Relaxed structures: P63/mmc MoS2(0001) on Pnma Sr2Sn(101)

8 cells of MoS2(0001) on 1 of Sr2Sn(101), with [1-100] along [010]; the film is strained by +3.2% and −2.7% in the plane and +0.5% along its normal. The learned potential PET-MAD placed the film on the substrate, for up to three pairs of terminations. DFT then relaxed up to 6 Å on each side of the interface, with the rest of the substrate held and the rest of the film rigid, and the same atoms of each slab alone.

The interface (32 Mo, 64 S, 16 Sn and 32 Sr atoms), relaxed in r2SCAN+rVV10:
144
Lattice="5.3505 0 0 0 13.1118 0 0 0 61.44" pbc="T T F"
Sr 1.331 10.574 6.905
Sr 1.34 5.198 7.321
Sn 4.019 3.381 7.542
Sr 1.344 1.423 8.275
Sr 4.011 8.044 8.449
Sn 4.008 11.55 8.586
Sn 1.338 7.302 10.346
Sr 4.012 4.495 10.564
Sr 1.337 10.865 10.841
Sr 4.014 0.65 11.144
Sn 1.338 2.467 11.815
Sr 4.013 8.268 12.199
Sr 1.338 5.451 13.26
Sn 4.013 11.252 13.645
Sr 1.338 0.037 14.211
Sr 4.013 2.889 14.648
Sr 1.338 9.216 14.923
Sn 4.013 6.352 15.023
Sn 1.338 2.001 16.883
Sr 4.013 12.249 16.983
Sr 1.338 5.464 17.258
Sr 4.013 8.316 17.695
Sn 1.338 10.213 18.262
Sr 4.013 2.902 18.646
Sr 1.338 0.085 19.707
Sn 4.013 5.886 20.091
Sr 1.338 7.783 20.658
Sr 4.013 10.634 21.096
Sr 1.338 3.85 21.37
Sn 4.013 0.986 21.47
Sn 1.338 9.746 23.33
Sr 4.013 6.883 23.43
Sr 1.338 0.098 23.705
Sr 4.013 2.95 24.142
Sn 1.338 4.846 24.709
Sr 4.013 10.648 25.093
Sr 1.338 7.83 26.155
Sn 4.028 0.541 26.454
Sr 4.015 5.314 27.187
Sr 1.344 2.384 27.315
Sr 1.329 11.628 27.466
Sn 3.997 8.975 28.069
Sn 1.338 5.074 29.302
Sn 1.262 0.417 30.167
Sr 1.304 8.647 30.177
Sr 3.937 11.691 30.23
Sr 3.97 2.603 30.417
Sr 4.013 6.347 30.67
S 4.934 8.147 32.925
S 2.284 9.786 32.909
S 2.229 13.047 32.938
S 4.938 1.519 33.013
S 2.255 3.162 32.979
S 4.937 4.764 32.97
S 2.226 6.473 32.964
S 4.954 11.397 32.998
Mo 1.383 4.819 34.534
Mo 4.068 6.46 34.508
Mo 1.392 8.139 34.516
Mo 4.046 9.74 34.529
Mo 1.43 11.419 34.544
Mo 1.399 1.522 34.565
Mo 4.05 3.174 34.575
Mo 4.016 13.021 34.56
S 4.928 1.529 36.118
S 2.244 3.192 36.114
S 4.928 4.839 36.085
S 2.261 6.484 36.063
S 4.935 8.103 36.06
S 2.26 9.748 36.092
S 4.943 11.375 36.083
S 2.248 13.02 36.146
S 1.425 1.55 39.193
S 4.1 3.189 39.193
S 1.425 4.828 39.193
S 4.1 6.467 39.193
S 1.425 8.106 39.193
S 4.1 9.745 39.193
S 1.425 11.384 39.193
S 4.1 13.023 39.193
Mo 4.973 1.551 40.746
Mo 2.298 3.19 40.746
Mo 4.973 4.829 40.746
Mo 2.298 6.468 40.746
Mo 4.973 8.107 40.746
Mo 2.298 9.746 40.746
Mo 4.973 11.385 40.746
Mo 2.298 13.024 40.746
S 1.424 1.551 42.3
S 4.1 3.19 42.3
S 1.424 4.829 42.3
S 4.1 6.468 42.3
S 1.424 8.107 42.3
S 4.1 9.746 42.3
S 1.424 11.385 42.3
S 4.1 13.024 42.3
S 4.978 1.551 45.423
S 2.303 3.19 45.423
S 4.978 4.829 45.423
S 2.303 6.468 45.423
S 4.978 8.107 45.423
S 2.303 9.746 45.423
S 4.978 11.385 45.423
S 2.303 13.024 45.423
Mo 1.43 1.55 46.976
Mo 4.105 3.189 46.976
Mo 1.43 4.828 46.976
Mo 4.105 6.467 46.976
Mo 1.43 8.106 46.976
Mo 4.105 9.745 46.976
Mo 1.43 11.384 46.976
Mo 4.105 13.023 46.976
S 4.979 1.55 48.531
S 2.304 3.188 48.531
S 4.979 4.827 48.531
S 2.304 6.466 48.531
S 4.979 8.105 48.531
S 2.304 9.744 48.531
S 4.979 11.383 48.531
S 2.304 13.022 48.531
S 1.442 1.553 51.581
S 4.117 3.192 51.581
S 1.442 4.831 51.581
S 4.117 6.47 51.581
S 1.442 8.109 51.581
S 4.117 9.748 51.581
S 1.442 11.387 51.581
S 4.117 13.026 51.581
Mo 4.989 1.552 53.134
Mo 2.314 3.191 53.134
Mo 4.989 4.83 53.134
Mo 2.314 6.469 53.134
Mo 4.989 8.108 53.134
Mo 2.314 9.747 53.134
Mo 4.989 11.386 53.134
Mo 2.314 13.025 53.134
S 1.441 1.553 54.687
S 4.116 3.192 54.687
S 1.441 4.831 54.687
S 4.116 6.47 54.687
S 1.441 8.109 54.687
S 4.116 9.748 54.687
S 1.441 11.387 54.687
S 4.116 13.026 54.687

The strained slab of P63/mmc MoS2(0001) alone (32 Mo and 64 S atoms), relaxed in r2SCAN+rVV10:
96
Lattice="5.3505 0 0 0 13.1118 0 0 0 35.84" pbc="T T F"
S 4.959 1.556 7.096
S 2.284 3.195 7.096
S 4.959 4.834 7.096
S 2.284 6.473 7.096
S 4.959 8.113 7.096
S 2.283 9.751 7.097
S 4.959 11.39 7.096
S 2.284 13.029 7.096
Mo 1.409 1.556 8.65
Mo 1.409 4.834 8.65
Mo 4.084 6.473 8.65
Mo 1.409 11.39 8.65
Mo 4.084 3.195 8.65
Mo 1.409 8.112 8.65
Mo 4.084 9.751 8.65
Mo 4.084 13.029 8.65
S 4.956 1.559 10.203
S 2.28 3.198 10.203
S 4.956 4.837 10.203
S 2.281 6.476 10.203
S 4.956 8.115 10.203
S 2.281 9.753 10.203
S 4.956 11.392 10.202
S 2.281 13.031 10.202
S 1.412 1.553 13.249
S 4.087 3.192 13.249
S 1.412 4.831 13.249
S 4.087 6.47 13.249
S 1.412 8.109 13.249
S 4.087 9.748 13.249
S 1.412 11.387 13.249
S 4.087 13.026 13.249
Mo 4.96 1.554 14.803
Mo 2.284 3.193 14.803
Mo 4.96 4.832 14.803
Mo 2.284 6.471 14.803
Mo 4.96 8.11 14.803
Mo 2.284 9.748 14.803
Mo 4.96 11.387 14.803
Mo 2.284 13.026 14.803
S 1.411 1.554 16.357
S 4.086 3.192 16.357
S 1.411 4.832 16.357
S 4.086 6.471 16.357
S 1.411 8.11 16.357
S 4.086 9.748 16.357
S 1.411 11.387 16.357
S 4.086 13.026 16.357
S 4.965 1.554 19.48
S 2.289 3.193 19.48
S 4.965 4.832 19.48
S 2.289 6.471 19.48
S 4.965 8.11 19.48
S 2.289 9.749 19.48
S 4.965 11.388 19.48
S 2.289 13.027 19.48
Mo 1.417 1.553 21.033
Mo 4.092 3.192 21.033
Mo 1.417 4.831 21.033
Mo 4.092 6.47 21.033
Mo 1.417 8.109 21.033
Mo 4.092 9.748 21.033
Mo 1.417 11.387 21.033
Mo 4.092 13.026 21.033
S 4.966 1.552 22.587
S 2.29 3.191 22.587
S 4.966 4.83 22.587
S 2.29 6.469 22.587
S 4.966 8.108 22.587
S 2.29 9.747 22.587
S 4.966 11.386 22.587
S 2.29 13.025 22.587
S 1.429 1.556 25.637
S 4.104 3.195 25.637
S 1.429 4.834 25.637
S 4.104 6.473 25.637
S 1.429 8.112 25.637
S 4.104 9.751 25.637
S 1.429 11.39 25.637
S 4.104 13.029 25.637
Mo 4.976 1.555 27.191
Mo 2.3 3.194 27.191
Mo 4.976 4.833 27.191
Mo 2.3 6.472 27.191
Mo 4.976 8.111 27.191
Mo 2.3 9.75 27.191
Mo 4.976 11.389 27.191
Mo 2.3 13.028 27.191
S 1.427 1.556 28.744
S 4.103 3.195 28.744
S 1.427 4.834 28.744
S 4.103 6.473 28.744
S 1.427 8.112 28.744
S 4.103 9.751 28.744
S 1.427 11.39 28.744
S 4.103 13.029 28.744

The interface (32 Mo, 64 S, 16 Sn and 32 Sr atoms), relaxed in r2SCAN+rVV10:
144
Lattice="5.3505 0 0 0 13.1118 0 0 0 61.44" pbc="T T F"
Sr 4.019 10.256 6.841
Sn 1.335 12.681 7.084
Sr 1.334 2.892 7.426
Sr 4.005 6.163 7.504
Sn 1.33 7.883 8.183
Sr 4.01 0.455 8.633
Sr 1.338 10.776 9.746
Sn 4.011 3.561 9.869
Sr 1.333 5.455 10.54
Sr 4.012 8.26 11.028
Sr 1.337 1.381 11.292
Sn 4.013 11.719 11.451
Sn 1.338 7.367 13.311
Sr 4.013 4.503 13.411
Sr 1.338 10.831 13.685
Sr 4.013 0.57 14.123
Sn 1.338 2.467 14.689
Sr 4.013 8.268 15.073
Sr 1.338 5.451 16.135
Sn 4.013 11.252 16.519
Sr 1.338 0.037 17.086
Sr 4.013 2.889 17.523
Sr 1.338 9.216 17.798
Sn 4.013 6.352 17.898
Sn 1.338 2.001 19.758
Sr 4.013 12.249 19.858
Sr 1.338 5.464 20.132
Sr 4.013 8.316 20.57
Sn 1.338 10.213 21.136
Sr 4.013 2.902 21.52
Sr 1.338 0.085 22.582
Sn 4.013 5.886 22.966
Sr 1.338 7.783 23.533
Sr 4.013 10.634 23.97
Sr 1.338 3.85 24.245
Sn 4.013 0.986 24.345
Sn 1.325 9.793 26.113
Sr 4 6.957 26.325
Sr 1.313 0.217 26.635
Sr 3.969 2.976 27.081
Sn 1.276 4.815 27.818
Sr 3.99 10.834 27.759
Sr 1.312 7.925 28.938
Sn 3.942 0.574 29.309
Sr 3.854 5.386 30.222
Sr 1.246 2.223 30.418
Sn 3.989 8.926 30.351
Sr 1.252 11.514 30.61
S 2.064 0.455 32.966
S 4.737 2.117 32.954
S 2.077 3.796 32.964
S 4.763 5.421 33.029
S 2.077 7.046 32.992
S 4.717 8.679 32.996
S 4.73 11.91 33.019
S 2.085 10.254 33.071
Mo 3.876 0.496 34.536
Mo 1.189 2.121 34.526
Mo 3.872 3.727 34.549
Mo 1.218 5.399 34.574
Mo 3.884 7.098 34.588
Mo 1.144 8.643 34.603
Mo 3.905 10.253 34.617
Mo 1.189 11.947 34.586
S 2.067 0.494 36.089
S 4.754 2.112 36.1
S 2.067 3.739 36.094
S 4.738 5.385 36.106
S 2.069 7.025 36.141
S 2.055 10.299 36.142
S 4.733 11.97 36.125
S 4.74 8.657 36.211
S 3.899 0.477 39.234
S 1.224 2.116 39.234
S 3.899 3.755 39.234
S 1.224 5.394 39.234
S 3.899 7.033 39.234
S 1.224 8.672 39.234
S 3.899 10.311 39.234
S 1.224 11.95 39.234
Mo 2.097 0.478 40.787
Mo 4.772 2.117 40.787
Mo 2.097 3.756 40.787
Mo 4.772 5.395 40.787
Mo 2.097 7.034 40.787
Mo 4.772 8.673 40.787
Mo 2.097 10.312 40.787
Mo 4.772 11.951 40.787
S 3.899 0.478 42.341
S 1.223 2.117 42.341
S 3.899 3.756 42.341
S 1.223 5.395 42.341
S 3.899 7.034 42.341
S 1.223 8.673 42.341
S 3.899 10.312 42.341
S 1.223 11.95 42.341
S 2.102 0.478 45.464
S 4.777 2.117 45.464
S 2.102 3.756 45.464
S 4.777 5.395 45.464
S 2.102 7.034 45.464
S 4.777 8.673 45.464
S 2.102 10.312 45.464
S 4.777 11.951 45.464
Mo 3.904 0.477 47.017
Mo 1.229 2.116 47.017
Mo 3.904 3.755 47.017
Mo 1.229 5.394 47.017
Mo 3.904 7.033 47.017
Mo 1.229 8.672 47.017
Mo 3.904 10.311 47.017
Mo 1.229 11.95 47.017
S 2.103 0.476 48.571
S 4.778 2.115 48.571
S 2.103 3.754 48.571
S 4.778 5.393 48.571
S 2.103 7.032 48.571
S 4.778 8.671 48.571
S 2.103 10.31 48.571
S 4.778 11.949 48.571
S 3.916 0.48 51.621
S 1.241 2.119 51.621
S 3.916 3.758 51.621
S 1.241 5.397 51.621
S 3.916 7.036 51.621
S 1.241 8.675 51.621
S 3.916 10.314 51.621
S 1.241 11.953 51.621
Mo 2.113 0.479 53.175
Mo 4.788 2.118 53.175
Mo 2.113 3.757 53.175
Mo 4.788 5.396 53.175
Mo 2.113 7.035 53.175
Mo 4.788 8.674 53.175
Mo 2.113 10.313 53.175
Mo 4.788 11.952 53.175
S 3.915 0.48 54.728
S 1.24 2.119 54.728
S 3.915 3.758 54.728
S 1.24 5.397 54.728
S 3.915 7.036 54.728
S 1.24 8.675 54.728
S 3.915 10.314 54.728
S 1.24 11.953 54.728
